Relaxed surfaces of AgLi7Co8O32C32 (R3m)

Miller indices refer to the conventional cell with roughly a = 15.8 Å, c = 18.9 Å. A slab's termination, or an adsorbate's site, needn't be the most stable one. Unless it was free, the lattice is the bulk crystal's, which may come from another functional.

A (0001) slab (2 Ag, 64 C, 16 Co, 14 Li and 64 O atoms), relaxed in r2SCAN with the first 52 atoms held:
160
Lattice="15.9597 0 0 7.9798 13.8215 0 0 0 28.0335" pbc="T T F"
Li 3.981 2.298 11.569
Li 11.979 2.298 11.569
Li 7.98 9.225 11.569
C 7.98 4.607 11.707
Ag 0 0 12.646
Co 15.96 4.565 13.189
Co 11.933 11.539 13.189
Co 19.986 11.539 13.189
O 15.96 9.214 13.423
O 3.649 2.107 13.455
O 12.311 2.107 13.455
Co 7.98 4.607 13.475
O 7.98 9.608 13.455
C 14.541 5.416 13.695
C 17.378 5.416 13.695
C 11.961 9.885 13.695
C 19.959 9.885 13.695
C 13.379 12.342 13.695
C 18.54 12.342 13.695
C 15.96 2.951 13.845
C 10.536 12.346 13.845
C 21.384 12.346 13.845
C 7.98 2.935 13.918
C 6.532 5.443 13.918
C 9.428 5.443 13.918
O 13.588 6.001 14.017
O 18.332 6.001 14.017
O 11.991 8.767 14.017
O 19.928 8.767 14.017
O 14.363 12.875 14.017
O 17.557 12.875 14.017
O 7.98 1.8 14.177
O 15.96 1.86 14.241
O 5.549 6.011 14.177
O 10.411 6.011 14.177
O 9.59 12.892 14.241
O 22.329 12.892 14.241
C 3.758 2.169 14.612
C 12.202 2.169 14.612
Li 12.035 6.948 14.61
Li 19.885 6.948 14.61
C 15.96 9.214 14.567
C 7.98 9.483 14.612
Li 15.96 13.747 14.61
Co 3.92 2.263 16.33
Co 12.04 2.263 16.33
Li 7.98 4.607 16.257
Co 15.96 9.214 16.324
Co 7.98 9.296 16.33
O 12.14 7.009 16.526
O 19.779 7.009 16.526
O 15.96 13.625 16.526
O 0 0 7.225
O 7.98 0.21 7.44
O 4.172 6.806 7.44
O 11.788 6.806 7.44
C 0 0 8.364
C 7.98 0.147 8.582
C 4.117 6.837 8.582
C 11.842 6.837 8.582
Co 0 0 10.128
O 15.96 4.351 10.287
O 11.748 11.646 10.287
O 20.171 11.646 10.287
Co 7.98 0.05 10.353
Co 4.033 6.886 10.353
Co 11.927 6.886 10.353
C 1.475 0.852 10.51
C 14.484 0.852 10.51
C 7.98 12.118 10.51
O 7.98 4.607 10.566
O 2.466 1.423 10.708
O 13.494 1.423 10.708
O 7.98 10.975 10.708
C 13.371 7.719 10.775
C 18.549 7.719 10.775
C 15.96 12.204 10.775
C 6.56 0.841 10.911
C 9.399 0.841 10.911
C 4.009 5.261 10.911
C 11.951 5.261 10.911
C 5.428 7.72 10.911
C 10.532 7.72 10.911
O 14.35 8.285 11.073
O 17.57 8.285 11.073
O 15.96 11.073 11.073
O 5.597 1.379 11.301
O 10.363 1.379 11.301
O 3.992 4.158 11.301
O 11.967 4.158 11.301
O 6.375 8.285 11.301
O 9.584 8.285 11.301
C 15.96 4.441 11.427
Li 15.96 9.214 11.36
C 11.826 11.601 11.427
C 20.093 11.601 11.427
Li 15.96 4.556 15.975
Li 11.925 11.544 15.975
Li 19.994 11.544 15.975
O 0 0 16.415
C 5.389 3.112 16.701
C 10.57 3.112 16.701
C 15.96 7.506 16.686
C 7.98 7.598 16.701
C 14.48 10.069 16.686
C 17.439 10.069 16.686
C 3.962 0.586 16.777
C 11.997 0.586 16.777
C 2.489 3.138 16.777
C 13.471 3.138 16.777
O 15.96 6.351 16.786
C 6.506 10.097 16.777
C 9.453 10.097 16.777
O 13.48 10.646 16.786
O 18.439 10.646 16.786
O 6.383 3.685 16.894
O 9.577 3.685 16.894
O 14.452 3.744 16.922
O 17.467 3.744 16.922
O 7.98 6.452 16.894
O 10.468 10.644 16.922
O 21.451 10.644 16.922
O 11.976 13.255 16.922
O 19.943 13.255 16.922
C 0 0 17.565
C 12.118 6.996 17.692
C 19.801 6.996 17.692
C 15.96 13.65 17.692
Ag 15.96 9.214 18.877
Co 0 0 19.309
Li 3.965 2.289 19.27
Li 11.994 2.289 19.27
Li 7.98 9.243 19.27
Co 12.014 6.936 19.399
Co 19.906 6.936 19.399
Co 15.96 13.771 19.399
C 1.44 0.832 19.769
C 6.537 0.82 19.795
C 9.423 0.82 19.795
C 14.519 0.832 19.769
C 3.979 5.251 19.795
C 11.981 5.251 19.795
C 5.422 7.75 19.795
C 10.538 7.75 19.795
C 7.98 12.158 19.769
O 5.55 1.422 19.939
O 10.409 1.422 19.939
O 4.007 4.096 19.939
O 11.953 4.096 19.939
O 6.436 8.304 19.939
O 9.523 8.304 19.939
O 2.435 1.406 19.984
O 13.525 1.406 19.984
O 7.98 11.01 19.984
C 13.401 7.737 20.095
C 18.519 7.737 20.095
C 15.96 12.169 20.095
O 14.35 8.285 20.477
O 17.569 8.285 20.477
O 15.96 11.073 20.477

A (11-20) slab (2 Ag, 64 C, 16 Co, 14 Li and 64 O atoms), relaxed in r2SCAN with the first 81 atoms held:
160
Lattice="11.1191 0 0 -0.6693 15.4719 0 0 0 31.2253" pbc="T T F"
O 9.796 7.934 11.272
O 4.295 3.869 12.033
O 9.641 11.797 12.034
O 9.767 3.691 12.122
O 4.058 11.733 12.092
C 9.37 0.054 12.242
C 3.542 7.929 12.204
C 9.122 7.911 12.217
C 3.06 15.435 12.252
O 0.754 5.584 13.31
C 1.454 6.507 13.419
O 6.535 5.385 13.481
C 7.163 6.363 13.528
O 6.587 2.321 13.63
Li 5.412 3.831 13.586
Li -0.143 3.913 13.642
Co 8.087 7.82 13.614
Co 2.492 7.879 13.581
C 7 9.165 13.642
C 1.508 9.303 13.621
O 0.823 10.243 13.637
Co 2.827 0.143 13.721
Co 8.421 0.084 13.688
C 7.334 1.429 13.66
C 1.842 1.567 13.681
O 1.157 2.507 13.666
O 6.253 10.057 13.672
Li -0.478 11.649 13.66
Li 5.078 11.567 13.716
O 6.201 13.12 13.821
C 6.829 14.099 13.774
C 1.119 14.243 13.883
O 0.419 13.32 13.992
C 3.876 0.193 15.098
C 9.457 0.175 15.085
C 3.395 7.699 15.05
C 9.036 7.79 15.061
O 4.393 3.997 15.21
O 9.432 11.427 15.18
O 9.976 4.061 15.269
O 3.961 11.605 15.269
O 4.563 0.207 16.038
O 10.131 0.198 16.031
O 3.975 7.532 16.045
O 9.657 7.758 16.044
C 9.312 4.032 16.224
C 3.778 4.099 16.193
C 8.846 11.58 16.169
C 3.296 11.667 16.223
Li 5.597 0.036 17.641
O 6.97 1.385 17.641
O 1.207 1.788 17.641
C 7.514 2.414 17.641
C 1.847 2.735 17.641
Co 8.32 3.942 17.641
Co 2.837 4.2 17.641
C 7.113 5.187 17.641
C 1.699 5.503 17.641
O 6.265 5.985 17.641
O 0.904 6.353 17.641
Li 4.394 6.506 17.641
Li 10.711 7.762 17.641
O 6.291 9.315 17.641
O 0.564 9.418 17.641
C 6.931 10.263 17.641
C 1.26 10.351 17.641
Co 2.307 11.723 17.641
Co 7.915 11.719 17.641
C 6.734 13.007 17.641
C 1.337 13.17 17.641
O 5.9 13.813 17.641
Ag 9.34 13.828 17.641
O 0.654 14.109 17.641
C 9.312 4.032 19.058
C 3.778 4.099 19.089
C 8.846 11.58 19.113
C 3.296 11.667 19.06
O 4.563 0.207 19.244
O 3.975 7.532 19.237
O 9.657 7.758 19.238
O 10.131 0.198 19.252
O 9.714 3.375 7.209
O 4.364 11.834 7.257
O 4.523 4.035 7.394
O 9.886 12.181 7.365
C 9.161 3.661 8.17
C 3.684 11.921 8.178
C 9.159 12.066 8.245
C 3.782 4.06 8.27
O 0.883 9.703 9.368
C 1.583 10.605 9.45
O 0.897 1.812 9.546
O 6.541 9.44 9.463
C 7.175 10.425 9.496
C 1.618 2.736 9.565
Co 2.675 4.088 9.649
C 7.234 5.433 9.574
C 1.74 5.543 9.611
O 6.471 6.315 9.556
O 1.052 6.49 9.601
Co 8.054 11.894 9.619
Co 2.63 12.022 9.594
C 6.89 13.163 9.613
C 1.522 13.335 9.569
O 6.032 13.961 9.625
O 0.72 14.188 9.59
C 7.109 2.719 9.746
Co 8.262 4.039 9.663
O 6.353 1.862 9.803
Ag 9.907 5.947 9.781
Li 4.152 14.097 9.836
Li 0.172 0.113 9.888
Li 5.544 7.929 9.914
C 9.203 3.857 11.118
C 3.641 3.974 11.073
C 3.5 11.85 11.073
C 9.011 11.856 11.053
O 10.003 0.036 11.262
O 4.237 7.953 11.268
O 3.644 15.278 11.256
O 9.972 4.061 20.018
O 3.962 11.612 20.015
O 4.394 4.001 20.075
O 9.439 11.436 20.102
C 3.9 0.172 20.204
C 9.483 0.166 20.219
C 9.057 7.785 20.239
C 3.429 7.665 20.259
Li -0.288 11.584 21.419
Li 5.241 11.588 21.405
Li 0.029 3.906 21.492
Li 5.618 3.862 21.516
O 0.524 13.256 21.542
Co 2.892 0.121 21.602
Co 8.484 0.096 21.635
O 6.307 10.074 21.642
O 6.182 13.184 21.65
C 1.23 14.19 21.583
C 7.412 1.437 21.694
C 1.85 1.488 21.655
O 6.649 2.326 21.709
O 1.112 2.396 21.661
Co 2.559 7.815 21.741
Co 8.132 7.835 21.693
C 1.54 9.199 21.733
C 7.061 9.18 21.681
O 0.81 10.114 21.701
C 6.864 14.137 21.652
O 6.508 5.457 21.935
C 7.183 6.409 21.858
O 0.864 5.496 22.048
C 1.566 6.427 21.952
C 3.938 0.099 23.031
C 9.56 0.103 23.04
C 3.722 7.931 23.074
C 9.249 7.969 23.06
O 10.262 0.105 23.948
O 4.478 8.008 23.932
O 9.978 8.061 23.941
O 4.625 0.086 23.95
